Relaxed structures: P2/c InNbO4(010) on 4H SiC(11-20)

2 cells of InNbO4(010) on 1 of SiC(11-20), with [001] along [1-100]; the film is strained by +4.6% and +2.7% in the plane and −3.4% along its normal. The learned potential PET-MAD placed the film on the substrate, for up to three pairs of terminations. DFT then relaxed up to 6 Å on each side of the interface, with the rest of the substrate held and the rest of the film rigid, and the same atoms of each slab alone.

The interface (48 C, 16 In, 16 Nb, 64 O and 48 Si atoms), relaxed in r2SCAN+rVV10:
192
Lattice="5.3243 0 0 0 10.0628 0 0 0 53.76" pbc="T T F"
C 2.645 1.851 7.36
C 0.902 4.351 7.442
C 2.679 6.88 7.364
C 4.418 9.383 7.443
Si 2.85 0.123 7.602
Si 1.081 2.62 7.629
Si 2.468 5.153 7.605
Si 4.242 7.652 7.631
C 5.302 1.866 8.898
Si 3.545 2.509 8.851
C 3.55 4.388 8.896
Si 5.302 5.022 8.877
C 0.02 6.898 8.898
Si 1.777 7.544 8.852
C 1.769 9.423 8.895
Si 0.018 10.053 8.879
C 2.665 1.886 10.436
C 0.871 4.41 10.448
C 2.658 6.919 10.435
Si 0.885 2.518 10.466
Si 2.649 5.029 10.463
Si 4.438 7.549 10.467
C 4.45 9.441 10.451
Si 2.672 10.06 10.463
C 5.322 1.882 11.987
Si 3.547 2.513 11.98
C 3.547 4.406 11.984
Si 5.322 5.027 11.986
C 0.002 6.913 11.987
Si 1.776 7.545 11.98
C 1.777 9.437 11.984
Si 0.002 10.059 11.987
C 2.662 1.884 13.521
Si 0.887 2.515 13.521
C 0.887 4.407 13.521
Si 2.662 5.03 13.521
C 2.662 6.916 13.521
Si 4.437 7.546 13.521
C 4.437 9.438 13.521
Si 2.662 10.062 13.521
C 0 1.884 15.058
Si 3.549 2.515 15.058
C 3.549 4.407 15.058
Si 0 5.03 15.058
C 0 6.916 15.058
Si 1.775 7.546 15.058
C 1.775 9.438 15.058
Si 0 10.062 15.058
C 2.662 1.884 16.595
Si 0.887 2.515 16.595
C 0.887 4.407 16.595
Si 2.662 5.03 16.595
C 2.662 6.916 16.595
Si 4.437 7.546 16.595
C 4.437 9.438 16.595
Si 2.662 10.062 16.595
C 0 1.884 18.132
Si 3.549 2.515 18.132
C 3.549 4.407 18.132
Si 0 5.03 18.132
C 0 6.916 18.132
Si 1.775 7.546 18.132
C 1.775 9.438 18.132
Si 0 10.062 18.132
Si 2.667 -0.001 19.665
C 2.657 1.884 19.663
Si 0.881 2.513 19.681
C 0.885 4.407 19.671
Si 2.66 5.029 19.663
C 2.665 6.914 19.664
Si 4.441 7.546 19.678
C 4.443 9.439 19.674
C 5.31 1.883 21.231
Si 3.533 2.517 21.197
C 3.545 4.406 21.195
Si 5.319 5.028 21.204
C 0.003 6.918 21.227
Si 1.779 7.55 21.188
C 1.791 9.441 21.202
Si 0.013 10.061 21.211
Si 2.691 0.013 22.741
C 2.635 1.891 22.722
C 0.885 4.395 22.744
Si 2.652 5.021 22.73
C 2.683 6.904 22.716
Si 0.845 2.499 22.808
Si 4.44 7.552 22.792
C 4.462 9.445 22.762
Si 1.728 7.586 24.123
Si 3.487 2.531 24.247
C 3.576 4.388 24.211
Si 5.294 5.04 24.228
C 1.815 9.434 24.236
C 0.019 6.906 24.305
Si 0.086 10.058 24.268
C 5.24 1.866 24.407
O 2.432 2.035 25.454
O 0.653 4.386 25.613
O 4.787 9.264 25.636
O 2.14 7.104 25.669
In 2.824 5.152 26.08
In 2.861 0.003 26.174
Nb 0.707 2.566 26.486
Nb 0.289 7.613 26.541
O 4.479 1.521 27.012
O 4.283 6.408 27.069
O 2.247 3.689 27.38
O 1.685 8.841 27.446
O 1.778 1.372 27.921
O 4.984 3.601 28.095
O 1.568 6.398 28.054
O 4.559 8.627 28.088
Nb 3.41 2.519 28.589
Nb 3.14 7.45 28.71
In 0.682 9.965 29.195
In 0.744 4.921 29.335
O 4.172 1.099 29.64
O 4.111 6.191 29.694
O 2.598 3.7 29.829
O 2.46 8.73 29.866
O 1.529 1.15 31.012
O 5.23 3.783 31.013
O 1.529 6.181 31.012
O 5.23 8.814 31.013
In 3.376 4.978 31.359
In 3.376 10.009 31.359
Nb 0.714 2.463 32.116
Nb 0.714 7.495 32.116
O 4.389 1.413 32.534
O 2.365 3.514 32.539
O 4.389 6.444 32.534
O 2.365 8.546 32.539
O 1.727 1.411 33.727
O 5.029 3.513 33.727
O 1.727 6.443 33.727
O 5.029 8.545 33.727
Nb 3.377 2.464 34.148
Nb 3.377 7.495 34.148
In 0.714 4.979 34.905
In 0.714 10.01 34.905
O 4.191 1.149 35.249
O 4.191 6.18 35.249
O 2.569 3.781 35.252
O 2.569 8.813 35.252
O 1.529 1.15 36.599
O 5.23 3.783 36.6
O 1.529 6.181 36.599
O 5.23 8.814 36.6
In 3.376 4.978 36.946
In 3.376 10.009 36.946
Nb 0.714 2.463 37.703
Nb 0.714 7.495 37.703
O 4.389 1.413 38.122
O 2.365 3.514 38.126
O 4.389 6.444 38.122
O 2.365 8.546 38.126
O 1.727 1.411 39.315
O 5.029 3.513 39.315
O 1.727 6.443 39.315
O 5.029 8.545 39.315
Nb 3.377 2.464 39.735
Nb 3.377 7.495 39.735
In 0.714 4.979 40.493
In 0.714 10.01 40.493
O 4.191 1.149 40.837
O 2.569 3.781 40.839
O 4.191 6.18 40.837
O 2.569 8.813 40.839
O 1.527 1.154 42.167
O 5.23 3.777 42.167
O 1.527 6.186 42.167
O 5.23 8.808 42.167
In 3.376 4.979 42.543
In 3.376 10.011 42.543
Nb 0.715 2.464 43.252
Nb 0.715 7.495 43.252
O 4.418 1.405 43.704
O 2.339 3.523 43.704
O 4.418 6.437 43.704
O 2.339 8.555 43.704
O 1.773 1.396 44.891
O 4.981 3.532 44.89
O 1.773 6.428 44.891
O 4.981 8.563 44.89
Nb 3.376 2.466 45.416
Nb 3.376 7.498 45.416
In 0.712 4.982 45.847
In 0.712 10.013 45.847
O 4.387 1.255 46.42
O 2.37 3.678 46.422
O 4.387 6.287 46.42
O 2.37 8.709 46.422

The strained slab of P2/c InNbO4(010) alone (16 In, 16 Nb and 64 O atoms), relaxed in r2SCAN+rVV10:
96
Lattice="5.3243 0 0 0 10.0628 0 0 0 34.56" pbc="T T F"
O 1.234 6.744 6.664
O 1.708 1.232 6.801
O 4.688 8.998 6.815
O 0.699 3.929 7.007
In 2.317 5.297 7.641
In 3.141 0.062 7.698
Nb 0.259 7.786 7.813
Nb 0.88 2.398 7.962
O 4.014 6.592 8.255
O 4.507 1.465 8.378
O 2.639 3.459 8.502
O 1.947 8.655 8.55
O 1.918 1.324 9.539
O 1.627 6.276 9.489
O 4.758 8.611 9.61
O 5.189 3.462 9.699
Nb 3.216 7.461 10.025
Nb 3.53 2.55 10.055
In 0.718 10.019 10.736
In 0.711 4.976 10.857
O 4.23 1.1 11.134
O 4.119 6.194 11.092
O 2.613 3.768 11.181
O 2.454 8.75 11.181
O 1.522 1.155 12.478
O 5.223 3.788 12.479
O 1.522 6.187 12.478
O 5.223 8.82 12.479
In 3.369 4.983 12.824
In 3.369 10.014 12.824
Nb 0.707 2.469 13.581
Nb 0.707 7.5 13.581
O 4.382 1.419 14
O 2.358 3.52 14.004
O 4.382 6.45 14
O 2.358 8.551 14.004
O 1.72 1.417 15.193
O 5.022 3.519 15.193
O 1.72 6.448 15.193
O 5.022 8.55 15.193
Nb 3.37 2.469 15.613
Nb 3.37 7.5 15.613
In 0.707 4.984 16.371
In 0.707 10.016 16.371
O 4.184 1.154 16.715
O 2.562 3.787 16.717
O 4.184 6.186 16.715
O 2.562 8.818 16.717
O 1.522 1.155 18.065
O 5.223 3.788 18.066
O 1.522 6.187 18.065
O 5.223 8.82 18.066
In 3.369 4.983 18.412
In 3.369 10.014 18.412
Nb 0.707 2.469 19.169
Nb 0.707 7.5 19.169
O 4.382 1.419 19.587
O 2.358 3.52 19.592
O 4.382 6.45 19.587
O 2.358 8.551 19.592
O 1.72 1.417 20.78
O 5.022 3.519 20.78
O 1.72 6.448 20.78
O 5.022 8.55 20.78
Nb 3.37 2.469 21.201
Nb 3.37 7.5 21.201
In 0.707 4.984 21.958
In 0.707 10.016 21.958
O 4.184 1.154 22.302
O 2.562 3.787 22.305
O 4.184 6.186 22.302
O 2.562 8.818 22.305
O 1.52 1.16 23.633
O 5.223 3.782 23.633
O 1.52 6.191 23.633
O 5.223 8.814 23.633
In 3.369 4.985 24.008
In 3.369 10.016 24.008
Nb 0.708 2.47 24.717
Nb 0.708 7.501 24.717
O 4.411 1.411 25.17
O 2.332 3.529 25.17
O 4.411 6.442 25.17
O 2.332 8.56 25.17
O 1.766 1.402 26.356
O 4.974 3.538 26.356
O 1.766 6.433 26.356
O 4.974 8.569 26.356
Nb 3.369 2.472 26.881
Nb 3.369 7.503 26.881
In 0.705 4.987 27.313
In 0.705 10.019 27.313
O 4.38 1.261 27.886
O 2.363 3.683 27.888
O 4.38 6.292 27.886
O 2.363 8.714 27.888
